Relaxed surfaces of ZnBe2S3 (Cc)

Miller indices refer to the conventional cell with roughly a = 6.2 Å, b = 10.7 Å, c = 6.2 Å, beta = 109.1°. A slab's termination, or an adsorbate's site, needn't be the most stable one. Unless it was free, the lattice is the bulk crystal's, which may come from another functional.

A (010) slab (8 Be, 12 S and 4 Zn atoms), relaxed in r2SCAN:
24
Lattice="6.1495 0 0 -2.0109 5.8262 0 0 0 22.907" pbc="T T F"
S 5.099 0.6 6.913
S 1.18 3.723 6.978
Zn -0.797 2.766 7.398
Be 1.292 5.68 7.417
S 1.948 0.814 8.618
Be 6.093 0.044 8.671
Be 2.026 2.97 8.735
S 4.01 3.75 8.938
S 5.169 0.856 10.419
Zn 3.016 0.038 10.545
S 1 3.546 10.546
Be 5.095 2.951 10.598
Be 2.021 2.951 12.309
Zn 6.091 0.038 12.362
S 4.074 3.546 12.361
S 2.095 0.856 12.488
S 0.935 3.75 13.969
Be 3.018 0.044 14.236
Be 5.101 2.97 14.172
S 5.023 0.814 14.289
Zn 2.278 2.766 15.509
Be -1.782 5.68 15.49
S 4.255 3.723 15.929
S 2.025 0.6 15.994

A (101) slab (24 Be, 36 S and 12 Zn atoms), relaxed in r2SCAN with the first 24 atoms held:
72
Lattice="10.0268 0 0 0 10.7141 0 0 0 23.1041" pbc="T T F"
S 6.327 6.231 10.543
S 1.314 9.841 10.543
Zn 7.506 0.926 10.647
Zn 2.493 4.431 10.647
Be 2.503 0.892 10.651
S 1.16 2.538 10.667
S 6.174 2.819 10.667
Be 7.516 4.465 10.651
Be 7.506 7.986 10.663
Be 2.493 8.085 10.663
S 1.261 6.387 10.774
S 6.275 9.684 10.774
S 3.816 0.874 12.33
S 8.83 4.484 12.33
Be 4.995 2.629 12.45
Be 10.009 2.728 12.45
Be 10.019 6.249 12.437
Zn 4.995 6.283 12.433
Be 5.005 9.822 12.437
Zn 10.009 9.788 12.433
S 8.676 7.895 12.454
S 3.663 8.176 12.454
S 8.777 1.03 12.561
S 3.764 4.327 12.561
S 1.354 6.229 6.906
S 6.367 9.842 6.906
S 6.173 6.446 7.032
S 1.16 9.625 7.032
S 6.133 2.495 7.067
S 1.119 2.862 7.067
Zn 2.129 0.897 7.426
Zn 7.143 4.461 7.426
Be 7.244 0.852 7.481
Be 2.231 4.505 7.481
Be 2.198 7.949 7.515
Be 7.211 8.123 7.515
S 8.867 0.876 8.734
S 3.853 4.481 8.734
Be 0.006 2.657 8.839
Be 5.02 2.7 8.839
Zn 0.024 6.267 8.795
Be 5.034 6.266 8.789
Be 0.021 9.805 8.789
Zn 5.038 9.804 8.795
S 3.691 7.918 8.916
S 8.705 8.153 8.916
S 3.776 1.011 8.982
S 8.789 4.346 8.982
S 1.316 6.234 14.113
S 6.329 9.837 14.113
S 6.187 2.552 14.203
S 1.173 2.805 14.203
Zn 2.549 0.935 14.33
Be 7.513 0.887 14.269
Zn 7.562 4.422 14.33
Be 2.499 4.47 14.269
Be 2.492 7.989 14.277
Be 7.506 8.083 14.277
S 6.284 6.357 14.38
S 1.27 9.714 14.38
Be 4.686 2.706 15.597
Be 9.7 2.651 15.597
Be 4.646 6.224 15.582
Be 9.66 9.847 15.582
Zn 9.717 6.252 15.71
Zn 4.704 9.819 15.71
S 8.741 0.896 15.976
S 3.727 4.461 15.976
S 3.606 7.882 16.051
S 8.619 8.19 16.051
S 3.77 1.062 16.301
S 8.783 4.295 16.301

A (33-1) slab (24 Be, 36 S and 12 Zn atoms), relaxed in r2SCAN with the first 24 atoms held:
72
Lattice="6.1802 0 0 -0.072 17.4394 0 0 0 23.0942" pbc="T T F"
S 4.818 3.717 10.532
Be 4.855 5.856 10.635
S 0.678 6.478 10.551
Be 0.794 0.047 10.673
Be 2.841 2.953 10.673
Zn 0.731 8.776 10.651
S 2.964 9.386 10.688
Zn 2.837 11.682 10.684
S 5.025 12.438 10.672
Be 4.904 14.576 10.684
S 2.776 0.824 10.763
S 0.69 15.357 10.782
S 5.858 0.678 12.332
S 3.745 15.357 12.312
Be 3.854 0.055 12.416
Zn 5.911 2.975 12.432
S 1.964 3.586 12.469
Zn 1.837 5.882 12.465
S 4.025 6.638 12.452
Be 3.903 8.775 12.465
Be 5.901 11.686 12.454
S 1.704 12.463 12.543
Be 1.768 14.593 12.454
S 5.87 9.557 12.563
S 2.727 0.569 6.849
S 0.559 15.345 6.919
S 5.115 3.501 6.977
S 0.994 6.666 7.068
S 4.828 12.369 7.117
S 2.856 9.473 7.156
Zn 3.062 2.708 7.423
Zn 5.206 5.68 7.473
Be 3.068 11.446 7.546
Be 5.08 14.348 7.512
Be 0.887 17.272 7.47
Be 1.068 8.625 7.56
S 5.832 9.53 8.746
Zn 3.854 0.052 8.811
Be 5.958 2.968 8.821
Be 1.798 5.881 8.842
Be 5.853 11.655 8.8
S 1.677 12.289 8.756
Zn 1.681 14.589 8.793
S 6.052 0.819 8.908
Be 3.85 8.747 8.852
S 3.911 15.191 8.93
S 1.756 3.735 8.981
S 3.787 6.625 8.981
S 2.732 9.559 14.111
S 4.797 12.345 14.119
S 2.997 0.847 14.203
Be 2.794 11.712 14.245
Zn 0.806 0.109 14.318
Be 2.884 2.964 14.277
S 4.846 3.76 14.324
Be 4.865 5.878 14.306
S 0.685 6.647 14.346
Be 0.749 8.797 14.328
Zn 4.826 14.648 14.275
S 0.883 15.25 14.256
Be 1.997 5.624 15.542
Be 6.149 2.819 15.582
Be 2.17 14.459 15.623
Be 4.091 17.414 15.632
Zn 4.085 8.578 15.652
Zn 0.074 11.54 15.667
S 1.781 3.646 15.931
S 3.794 6.394 16.032
S 2.068 12.485 16.067
S 5.876 0.904 16.179
S 6.115 9.371 16.174
S 3.823 15.478 16.189
